Relaxed structures from a DFT study of Al vacancy in Cu3Al (Pmmn)

They can include metastable forms and reference structures, such as a clean host or a free molecule. Learned potentials proposed many of the starting structures, and made any amorphous part.

A periodic cell (Al31Cu96), relaxed in r2SCAN:
127
Lattice="8.3747 0 8.9542 8.3747 0 -8.9542 8.3747 10.2772 0" pbc="T T T"
Al 14.662 7.719 -7.453
Cu 10.485 2.566 -7.418
Cu 8.383 2.557 -5.969
Cu 12.548 2.568 -5.967
Al 12.558 5.127 -5.979
Cu 12.561 7.705 -5.973
Cu 16.756 7.727 -5.969
Cu 16.771 10.271 -5.966
Cu 6.289 1.283 -5.21
Cu 10.467 3.845 -5.231
Cu 14.665 3.863 -5.207
Cu 10.467 6.435 -5.203
Cu 14.659 6.423 -5.215
Cu 14.663 9.008 -5.217
Cu 18.835 9.022 -5.21
Cu 8.392 1.266 -3.779
Cu 8.383 3.825 -3.758
Cu 12.555 3.832 -3.754
Cu 12.562 6.421 -3.752
Cu 16.759 9.001 -3.758
Cu 12.558 1.291 -3.746
Cu 16.75 6.428 -3.745
Cu 12.561 8.983 -3.749
Cu 10.47 0.009 -3.022
Al 10.468 2.547 -3.027
Al 6.282 2.564 -2.975
Al 14.664 2.571 -2.967
Cu 10.468 5.126 -3.008
Cu 14.652 5.137 -2.99
Al 10.468 7.701 -2.974
Al 14.659 7.711 -2.984
Al 18.844 7.714 -2.982
Cu 14.657 10.275 -2.998
Al 4.19 0.001 -1.498
Cu 16.762 2.542 -1.475
Cu 4.18 2.567 -1.477
Cu 8.377 2.558 -1.505
Cu 12.567 2.566 -1.493
Al 8.377 5.134 -1.513
Al 12.56 5.14 -1.512
Al 16.748 5.119 -1.497
Cu 8.376 7.703 -1.482
Cu 12.562 7.711 -1.495
Cu 16.755 7.698 -1.496
Cu 20.935 7.705 -1.495
Al 16.754 10.269 -1.514
Al 20.943 10.273 -1.51
Cu 10.472 1.275 -0.757
Cu 10.464 3.854 -0.755
Cu 2.103 1.278 -0.721
Cu 6.28 1.275 -0.737
Cu 14.679 1.275 -0.715
Cu 18.842 3.837 -0.722
Cu 6.281 3.856 -0.732
Cu 14.653 3.86 -0.724
Cu 6.28 6.417 -0.734
Cu 10.47 6.418 -0.729
Cu 14.656 6.418 -0.74
Cu 18.842 6.401 -0.728
Cu 10.471 8.996 -0.741
Cu 14.658 8.995 -0.74
Cu 18.846 8.986 -0.734
Cu 23.037 8.994 -0.732
Cu 8.382 1.287 0.719
Cu 12.554 1.29 0.726
Cu 4.175 3.841 0.742
Cu 8.378 3.848 0.724
Cu 16.75 3.842 0.748
Cu 12.536 3.865 0.724
Cu 8.372 6.424 0.726
Cu 12.56 6.437 0.728
Cu 16.75 6.42 0.732
Cu 20.937 6.425 0.733
Cu 8.385 9.001 0.746
Cu 12.562 8.997 0.737
Cu 16.753 8.981 0.723
Cu 20.94 8.987 0.729
Cu 4.171 1.297 0.756
Al 16.821 1.295 0.802
Cu 2.11 0.004 1.525
Cu 6.283 0.001 1.484
Cu 14.669 0.02 1.499
Al 6.286 2.567 1.5
Al 10.463 2.572 1.491
Al 14.58 2.609 1.532
Cu 6.28 5.134 1.491
Cu 10.461 5.145 1.487
Cu 14.652 5.147 1.494
Cu 18.842 5.118 1.503
Al 10.466 7.72 1.507
Al 14.657 7.712 1.496
Al 18.843 7.693 1.497
Cu 18.844 10.275 1.479
Al 4.165 0.033 2.993
Al 8.372 -0.001 2.961
Al 12.56 0.001 2.973
Cu 8.375 2.57 2.977
Cu 12.537 2.571 2.999
Al 8.377 5.148 2.971
Al 12.556 5.147 2.973
Al 16.748 5.122 2.977
Cu 12.557 7.723 2.985
Cu 16.753 7.699 2.976
Cu 6.274 1.286 3.742
Cu 10.464 1.279 3.735
Cu 10.462 3.862 3.743
Cu 10.468 6.416 3.744
Cu 14.653 6.422 3.744
Cu 14.658 8.999 3.733
Cu 18.843 9.001 3.733
Cu 14.644 3.866 3.758
Cu 8.374 1.291 5.195
Cu 12.564 1.289 5.212
Cu 8.378 3.848 5.212
Cu 12.555 3.853 5.217
Cu 12.562 6.433 5.208
Cu 16.747 6.419 5.207
Cu 12.554 9.004 5.198
Cu 16.754 8.972 5.187
Cu 6.283 0 5.961
Cu 10.48 0.001 5.955
Al 10.467 2.57 5.973
Cu 10.466 5.143 5.969
Cu 14.657 5.134 5.969
Al 14.653 7.71 5.975
Al 16.757 10.242 7.385
Al 12.559 5.132 7.457

A periodic cell (Al31Cu96), relaxed in r2SCAN:
127
Lattice="8.3747 0 8.9542 8.3747 0 -8.9542 8.3747 10.2772 0" pbc="T T T"
Al 14.661 7.724 -7.458
Cu 8.393 0.012 -5.978
Cu 8.363 2.582 -5.961
Cu 12.534 2.568 -5.985
Al 12.552 5.119 -5.989
Cu 12.565 7.701 -5.976
Cu 16.747 7.727 -5.976
Cu 10.459 1.289 -5.253
Cu 6.274 1.28 -5.209
Cu 10.463 3.844 -5.237
Cu 14.662 3.859 -5.207
Cu 10.466 6.415 -5.209
Cu 14.653 6.418 -5.22
Cu 14.67 9.012 -5.226
Cu 18.838 9.003 -5.213
Cu 8.38 1.275 -3.772
Cu 12.558 1.292 -3.753
Cu 12.56 3.843 -3.753
Cu 12.556 6.421 -3.757
Cu 12.567 8.983 -3.755
Cu 16.755 8.994 -3.759
Cu 8.374 3.844 -3.748
Cu 16.748 6.427 -3.746
Al 6.28 2.567 -2.977
Al 10.468 2.562 -2.997
Al 14.662 2.569 -2.964
Cu 10.468 5.135 -2.992
Cu 14.653 5.142 -2.992
Al 10.469 7.707 -2.974
Al 14.656 7.711 -2.989
Al 18.844 7.705 -2.972
Cu 14.662 10.276 -3.001
Cu 18.843 10.273 -3.002
Cu 16.766 2.548 -1.458
Cu 4.178 2.566 -1.473
Cu 8.38 2.562 -1.502
Cu 12.562 2.564 -1.495
Al 8.377 5.141 -1.506
Al 12.558 5.141 -1.51
Al 16.751 5.118 -1.496
Cu 8.377 7.71 -1.478
Cu 12.564 7.709 -1.501
Cu 16.75 7.698 -1.495
Cu 20.938 7.699 -1.49
Al 12.567 10.276 -1.507
Al 16.756 10.269 -1.509
Al 20.943 10.272 -1.507
Cu 2.111 1.27 -0.739
Cu 6.284 1.278 -0.739
Cu 10.473 1.272 -0.746
Cu 14.685 1.277 -0.708
Cu 18.837 3.815 -0.696
Cu 6.285 3.855 -0.735
Cu 10.463 3.856 -0.745
Cu 14.641 3.859 -0.733
Cu 6.276 6.414 -0.731
Cu 10.47 6.424 -0.731
Cu 14.658 6.414 -0.74
Cu 18.839 6.391 -0.722
Cu 10.474 9.001 -0.73
Cu 14.658 8.998 -0.742
Cu 18.847 8.98 -0.735
Cu 23.037 9.001 -0.733
Cu 4.162 1.3 0.737
Cu 8.376 1.287 0.725
Cu 12.566 1.288 0.73
Cu 4.168 3.838 0.74
Cu 8.372 3.845 0.73
Cu 12.544 3.861 0.727
Cu 16.734 3.867 0.748
Cu 8.375 6.431 0.725
Cu 12.557 6.439 0.725
Cu 16.752 6.422 0.735
Cu 20.932 6.418 0.735
Cu 8.387 9.02 0.744
Cu 12.567 8.996 0.728
Cu 16.756 8.979 0.724
Cu 20.941 8.986 0.728
Al 16.904 1.363 0.826
Cu 2.128 0.007 1.512
Cu 6.29 0.002 1.484
Cu 14.683 0.027 1.495
Al 6.273 2.569 1.503
Al 10.465 2.567 1.493
Al 14.602 2.608 1.531
Cu 6.288 5.142 1.49
Cu 10.46 5.14 1.488
Cu 18.838 5.082 1.497
Cu 14.637 5.157 1.496
Al 10.467 7.713 1.504
Al 14.66 7.712 1.493
Al 18.843 7.69 1.502
Cu 18.846 10.273 1.48
Al 4.196 0.017 2.974
Cu 8.376 2.571 2.981
Cu 12.541 2.571 2.999
Al 8.376 5.147 2.976
Al 12.551 5.147 2.976
Al 16.748 5.127 2.972
Cu 12.564 7.719 2.981
Cu 16.749 7.701 2.978
Al 16.756 10.274 2.967
Al 20.935 10.272 2.971
Cu 6.291 1.284 3.744
Cu 10.466 1.276 3.735
Cu 10.461 3.864 3.742
Cu 10.465 6.43 3.741
Cu 14.653 6.424 3.745
Cu 14.657 9.003 3.735
Cu 18.845 8.987 3.732
Cu 14.634 3.874 3.761
Cu 8.381 1.293 5.208
Cu 12.559 1.289 5.214
Cu 8.379 3.845 5.218
Cu 12.55 3.85 5.221
Cu 12.562 6.425 5.211
Cu 16.752 6.426 5.207
Cu 12.56 8.986 5.203
Cu 16.75 8.979 5.191
Cu 18.853 10.271 5.945
Cu 6.274 0.004 5.96
Al 10.468 2.569 5.978
Cu 10.464 5.14 5.963
Cu 14.652 5.14 5.974
Al 14.657 7.71 5.979
Al 16.755 10.253 7.397
Al 12.55 5.124 7.462
